Relaxed crystal structures

SrCu2Sn2Bi4 (P4/mmm), relaxed in r2SCAN:
{"group": "P4/mmm", "cell": {"a": 4.573, "c": 12.162}, "sites": [["Sr", "1a", 0, 0, 0], ["Cu", "2h", 0.5, 0.5, 0.0982], ["Sn", "2e", 0, 0.5, 0.5], ["Bi", "4i", 0, 0.5, 0.2364]]}

SrCu2Sn2Bi4 (Cmmm), relaxed in r2SCAN:
{"group": "Cmmm", "cell": {"a": 4.696, "b": 42.786, "c": 4.955}, "sites": [["Bi", "2b", 0.5, 0, 0], ["Bi", "2d", 0, 0, 0.5], ["Sr", "4i", 0, 0.0611, 0], ["Bi", "4j", 0, 0.5739, 0.5], ["Bi", "4i", 0, 0.6487, 0], ["Bi", "4j", 0, 0.1239, 0.5], ["Sn", "4i", 0, 0.2003, 0], ["Sn", "4j", 0, 0.699, 0.5], ["Cu", "8m", 0.25, 0.25, 0.2516]]}

SrCu2Sn2Bi4 (P21/m), relaxed in r2SCAN:
{"group": "P2_1/m", "cell": {"a": 5.089, "b": 4.353, "c": 22.269, "beta": 96.53}, "sites": [["Bi", "2e", 0.5282, 0.75, 0.0525], ["Sr", "2e", 0.0437, 0.25, 0.0838], ["Bi", "2e", 0.5992, 0.25, 0.1962], ["Bi", "2e", 0.1081, 0.75, 0.2138], ["Bi", "2e", 0.6567, 0.75, 0.3093], ["Sn", "2e", 0.1876, 0.25, 0.3745], ["Cu", "2e", 0.4587, 0.75, 0.4236], ["Cu", "2e", 0.9657, 0.75, 0.4236], ["Sn", "2e", 0.7337, 0.25, 0.4674]]}

SrCu2Sn2Bi4 (P21/m), relaxed in r2SCAN:
{"group": "P2_1/m", "cell": {"a": 4.822, "b": 4.459, "c": 24.286, "beta": 100.44}, "sites": [["Cu", "2e", 0.8446, 0.25, -0.0035], ["Sn", "2e", 0.7019, 0.75, 0.047], ["Sr", "2e", 0.288, 0.25, 0.1062], ["Cu", "2e", 0.789, 0.75, 0.158], ["Sn", "2e", 0.9008, 0.25, 0.2171], ["Bi", "2e", 0.3609, 0.75, 0.2229], ["Bi", "2e", 0.8202, 0.25, 0.337], ["Bi", "2e", 0.2548, 0.75, 0.3692], ["Bi", "2e", 0.7216, 0.25, 0.5048]]}

SrCu2Sn2Bi4 (P21/m), relaxed in r2SCAN:
{"group": "P2_1/m", "cell": {"a": 4.845, "b": 4.433, "c": 95.837, "beta": 91.29}, "sites": [["Cu", "2e", 0.8526, 0.25, -0.0008], ["Sn", "2e", 0.6581, 0.75, 0.0114], ["Sr", "2e", 0.2005, 0.25, 0.0276], ["Sn", "2e", 0.7414, 0.75, 0.0438], ["Cu", "2e", 0.2521, 0.75, 0.0544], ["Cu", "2e", 0.5483, 0.25, 0.056], ["Sn", "2e", 0.0589, 0.25, 0.0666], ["Sr", "2e", 0.5993, 0.75, 0.0827], ["Sn", "2e", 0.14, 0.25, 0.099], ["Cu", "2e", 0.6503, 0.25, 0.1095], ["Cu", "2e", 0.9436, 0.75, 0.1111], ["Sn", "2e", 0.4535, 0.75, 0.1216], ["Sr", "2e", -0.0032, 0.25, 0.1381], ["Sn", "2e", 0.5463, 0.75, 0.1543], ["Cu", "2e", 0.0538, 0.75, 0.1646], ["Cu", "2e", 0.3522, 0.25, 0.1662], ["Sn", "2e", 0.8674, 0.25, 0.1774], ["Sr", "2e", 0.4026, 0.75, 0.1922], ["Cu", "2e", 0.8732, 0.25, 0.2051], ["Sn", "2e", 0.9281, 0.75, 0.2203], ["Bi", "2e", 0.3904, 0.25, 0.2213], ["Bi", "2e", 0.7691, 0.75, 0.2504], ["Bi", "2e", 0.1813, 0.25, 0.258], ["Bi", "2e", 0.1046, 0.25, 0.2895], ["Bi", "2e", 0.5369, 0.75, 0.2924], ["Bi", "2e", 0.5528, 0.75, 0.3242], ["Bi", "2e", 0.9858, 0.25, 0.3271], ["Bi", "2e", 0.9944, 0.25, 0.359], ["Bi", "2e", 0.427, 0.75, 0.3621], ["Bi", "2e", 0.4397, 0.75, 0.394], ["Bi", "2e", 0.8724, 0.25, 0.3969], ["Bi", "2e", 0.8863, 0.25, 0.4288], ["Bi", "2e", 0.3192, 0.75, 0.4318], ["Bi", "2e", 1.3347, 0.75, 0.4637], ["Bi", "2e", 0.7677, 0.25, 0.4666], ["Bi", "2e", 0.2165, -0.25, 0.5015]]}

SrCu2Sn2Bi4 (P21/m), relaxed in r2SCAN:
{"group": "P2_1/m", "cell": {"a": 5.015, "b": 4.358, "c": 92.26, "beta": 91.19}, "sites": [["Bi", "2e", 0.7833, 0.75, 0.002], ["Sr", "2e", 0.2859, 0.75, 0.0292], ["Bi", "2e", 0.7896, 0.25, 0.0386], ["Bi", "2e", 0.7883, 0.75, 0.0624], ["Sr", "2e", 0.2921, 0.25, 0.0719], ["Bi", "2e", 0.7944, 0.25, 0.099], ["Bi", "2e", 0.3645, 0.75, 0.103], ["Sr", "2e", 0.8637, 0.75, 0.1302], ["Bi", "2e", 0.3674, 0.25, 0.141], ["Bi", "2e", 0.3688, 0.75, 0.1653], ["Sr", "2e", 0.8722, 0.25, 0.1723], ["Bi", "2e", 0.393, 0.25, 0.1998], ["Bi", "2e", 0.9764, 0.75, 0.2042], ["Bi", "2e", 0.9575, 0.75, 0.2376], ["Bi", "2e", 0.5355, 0.25, 0.2392], ["Bi", "2e", 0.5394, 0.25, 0.2729], ["Bi", "2e", 0.1179, 0.75, 0.2745], ["Bi", "2e", 0.1382, 0.75, 0.3077], ["Bi", "2e", 0.7352, 0.25, 0.3148], ["Bi", "2e", 0.1453, 0.25, 0.3414], ["Sn", "2e", 0.7092, 0.75, 0.3554], ["Cu", "2e", 0.9481, 0.25, 0.3686], ["Cu", "2e", 0.4507, 0.25, 0.3687], ["Sn", "2e", 0.1982, 0.75, 0.3799], ["Sn", "2e", 0.7186, 0.25, 0.3943], ["Cu", "2e", 0.9684, 0.75, 0.4063], ["Cu", "2e", 0.4674, 0.75, 0.4056], ["Sn", "2e", 0.2228, 0.25, 0.4176], ["Sn", "2e", 0.7267, 0.75, 0.4319], ["Cu", "2e", 0.9818, 0.25, 0.4437], ["Cu", "2e", 0.4821, 0.25, 0.4435], ["Sn", "2e", 0.2371, 0.75, 0.4552], ["Sn", "2e", 0.739, 0.25, 0.4695], ["Cu", "2e", 0.9944, 0.75, 0.4813], ["Cu", "2e", 0.4944, 0.75, 0.4811], ["Sn", "2e", 0.2502, 0.25, 0.4928]]}

SrCu2Sn2Bi4 (P2/m), relaxed in r2SCAN:
{"group": "P2/m", "cell": {"a": 5.026, "b": 4.369, "c": 92.143, "beta": 89.35}, "sites": [["Cu", "1a", 0, 0, 0], ["Cu", "1d", 0.5, 0, 0], ["Sn", "2n", 0.2476, 0.5, 0.0118], ["Sn", "2m", 0.7448, 0, 0.0258], ["Cu", "2n", 0.9914, 0.5, 0.0376], ["Cu", "2n", 0.4931, 0.5, 0.0376], ["Sn", "2m", 0.2407, 0, 0.0492], ["Sn", "2n", 0.7362, 0.5, 0.0635], ["Cu", "2m", 0.9831, 0, 0.075], ["Cu", "2m", 0.4843, 0, 0.0751], ["Sn", "2n", 0.2327, 0.5, 0.0873], ["Sn", "2m", 0.7272, 0, 0.1011], ["Cu", "2n", 0.97, 0.5, 0.1129], ["Cu", "2n", 0.4743, 0.5, 0.1134], ["Cu", "2m", 0.2113, 0, 0.1204], ["Sn", "2m", 0.7024, 0, 0.1345], ["Sn", "2n", 0.2115, 0.5, 0.1385], ["Sr", "2m", 0.1632, 0, 0.1666], ["Bi", "2n", 0.6609, 0.5, 0.1759], ["Bi", "2m", 0.7071, 0, 0.1999], ["Sr", "2n", 0.2062, 0.5, 0.2085], ["Bi", "2n", 0.6924, 0.5, 0.2356], ["Bi", "2m", 0.255, 0, 0.2395], ["Sr", "2m", 0.7396, 0, 0.2667], ["Bi", "2n", 0.237, 0.5, 0.2773], ["Bi", "2m", 0.2234, 0, 0.3017], ["Sr", "2n", 0.7222, 0.5, 0.3087], ["Bi", "2n", 0.2266, 0.5, 0.3363], ["Bi", "2m", 0.8086, 0, 0.3406], ["Bi", "2m", 0.7554, 0, 0.374], ["Bi", "2n", 0.3339, 0.5, 0.3748], ["Bi", "2n", 0.3178, 0.5, 0.4085], ["Bi", "2m", 0.8989, 0, 0.4116], ["Bi", "2m", 0.8726, 0, 0.4451], ["Bi", "2n", 0.4536, 0.5, 0.4472], ["Bi", "2n", 0.4298, 0.5, 0.4807], ["Bi", "2m", 0.0109, 0, 0.4832]]}

SrCu2Sn2Bi4 (P1), relaxed in r2SCAN:
{"group": "P1", "cell": {"a": 4.911, "b": 4.552, "c": 96.649, "alpha": 90.09, "beta": 91.73, "gamma": 89.62}, "sites": [["Cu", "1a", 0, 0, 0], ["Cu", "1a", 0.4995, -0.0023, 0.0004], ["Cu", "1a", 0.2511, 0.4994, 0.001], ["Cu", "1a", 0.7506, 0.5034, 0.0005], ["Cu", "1a", -0.2388, 0.1821, 0.0214], ["Cu", "1a", 0.2617, 0.1827, 0.0217], ["Cu", "1a", 0.0112, 0.687, 0.0217], ["Cu", "1a", 0.5152, 0.684, 0.022], ["Cu", "1a", 0.0208, 0.3698, 0.0427], ["Cu", "1a", 0.52, 0.3641, 0.043], ["Cu", "1a", 0.2753, -0.1353, 0.0432], ["Cu", "1a", 0.7753, -0.124, 0.043], ["Cu", "1a", 0.0425, 0.0588, 0.0642], ["Cu", "1a", 0.5417, 0.0513, 0.065], ["Cu", "1a", 0.2791, 0.5511, 0.0644], ["Cu", "1a", 0.7736, 0.5504, 0.0633], ["Sn", "1a", 0.2812, 0.2818, 0.089], ["Sn", "1a", 0.8837, 0.7827, 0.087], ["Sn", "1a", 0.7347, 0.2249, 0.1091], ["Sn", "1a", 0.7323, 0.7246, 0.1276], ["Sn", "1a", 0.2409, 0.7088, 0.1437], ["Sn", "1a", 0.2539, 0.2095, 0.1612], ["Sn", "1a", 0.7631, 0.2108, 0.1771], ["Sn", "1a", 0.7735, 0.7113, 0.1946], ["Sn", "1a", 0.2829, 0.7112, 0.2105], ["Sn", "1a", 0.294, 0.2117, 0.228], ["Sn", "1a", 0.8034, 0.212, 0.2438], ["Sn", "1a", 0.8088, 0.7125, 0.2613], ["Sn", "1a", 0.3179, 0.7125, 0.2772], ["Sn", "1a", 0.3603, 0.2128, 0.2947], ["Sn", "1a", 0.8705, 0.2131, 0.3109], ["Bi", "1a", 0.6952, 0.715, 0.3278], ["Bi", "1a", 1.0684, 0.7119, 0.3536], ["Bi", "1a", 0.6747, 0.2153, 0.3606], ["Bi", "1a", 0.7277, 0.2161, 0.392], ["Bi", "1a", 0.3097, 0.7201, 0.394], ["Bi", "1a", 0.3255, 0.7203, 0.4257], ["Bi", "1a", -0.0904, 0.2244, 0.4284], ["Bi", "1a", -0.072, 0.2246, 0.4602], ["Bi", "1a", 0.5122, 0.7287, 0.4628], ["Bi", "1a", 0.5261, 0.7289, 0.4946], ["Bi", "1a", 0.1096, 0.2328, 0.4967], ["Bi", "1a", 0.1141, 0.2329, 0.5285], ["Bi", "1a", 0.6982, 0.737, 0.5313], ["Bi", "1a", 0.719, 0.7373, 0.5634], ["Bi", "1a", 0.299, 0.2413, 0.5647], ["Bi", "1a", 0.2811, 0.242, 0.5964], ["Bi", "1a", 0.8662, 0.7458, 0.6001], ["Sr", "1a", 0.3913, 0.7434, 0.6266], ["Bi", "1a", 0.8954, 0.2436, 0.6332], ["Bi", "1a", 0.911, 0.7448, 0.6559], ["Sr", "1a", 0.4167, 0.2451, 0.6653], ["Bi", "1a", 0.9215, 0.2445, 0.6914], ["Bi", "1a", 0.4987, 0.7471, 0.695], ["Sr", "1a", 1.0061, 0.7464, 0.7211], ["Bi", "1a", 0.5115, 0.2467, 0.7296], ["Bi", "1a", 0.5201, 0.7475, 0.7518], ["Sr", "1a", 1.0256, 0.2479, 0.7603], ["Bi", "1a", 0.5329, 0.2464, 0.7864], ["Bi", "1a", 0.1106, 0.75, 0.79], ["Sr", "1a", 0.6175, 0.7464, 0.8162], ["Bi", "1a", 0.123, 0.2469, 0.8249], ["Bi", "1a", 0.1336, 0.7468, 0.8472], ["Sr", "1a", 0.6388, 0.2465, 0.8554], ["Bi", "1a", 0.1534, 0.2606, 0.8815], ["Bi", "1a", 0.6605, 0.7445, 0.8842], ["Sr", "1a", 0.1751, 0.7623, 0.9102], ["Bi", "1a", 0.6798, 0.2622, 0.9178], ["Bi", "1a", 0.689, 0.7622, 0.9404], ["Sr", "1a", 0.1946, 0.2648, 0.949], ["Bi", "1a", 0.7106, 0.2245, 0.9758], ["Sn", "1a", 0.2496, 0.7692, 0.9771]]}

SrCu2Sn2Bi4 (P3m1), relaxed in r2SCAN:
{"group": "P3m1", "cell": {"a": 4.649, "c": 15.587}, "sites": [["Bi", "1b", "1/3", "2/3", 0], ["Cu", "1c", "2/3", "1/3", 0.0142], ["Sr", "1a", 0, 0, 0.1397], ["Bi", "1c", "2/3", "1/3", 0.2738], ["Cu", "1b", "1/3", "2/3", 0.275], ["Bi", "1b", "1/3", "2/3", 0.454], ["Sn", "1c", "2/3", "1/3", 0.5357], ["Bi", "1c", "2/3", "1/3", 0.7305], ["Sn", "1b", "1/3", "2/3", 0.8125]]}

SrCu2Sn2Bi4 (P21/m), relaxed in r2SCAN:
{"group": "P2_1/m", "cell": {"a": 4.999, "b": 4.382, "c": 46.553, "beta": 93.12}, "sites": [["Sr", "2e", 0.1095, 0.25, 0.2662], ["Sr", "2e", 0.8265, 0.25, 0.6511], ["Cu", "2e", 0.0206, 0.25, 0.5476], ["Cu", "2e", 0.233, 0.25, 0.4666], ["Cu", "2e", 0.5278, 0.25, 0.5476], ["Cu", "2e", 0.7194, 0.25, 0.4394], ["Sn", "2e", 0.2045, 0.25, 0.4101], ["Sn", "2e", 0.2997, 0.25, 0.5979], ["Sn", "2e", 0.7474, 0.25, 0.4951], ["Sn", "2e", 0.8081, 0.25, 0.7918], ["Bi", "2e", 0.3845, 0.25, 0.7199], ["Bi", "2e", 0.5995, 0.25, 0.2139], ["Bi", "2e", 0.6715, 0.25, 0.0737], ["Bi", "2e", 0.6631, 0.25, 0.3284], ["Bi", "2e", 0.748, 0.25, 0.9314], ["Bi", "2e", 0.7087, 0.25, 0.1406], ["Bi", "2e", 0.7896, 0.25, 0.9979], ["Bi", "2e", 0.8703, 0.25, 0.8556]]}
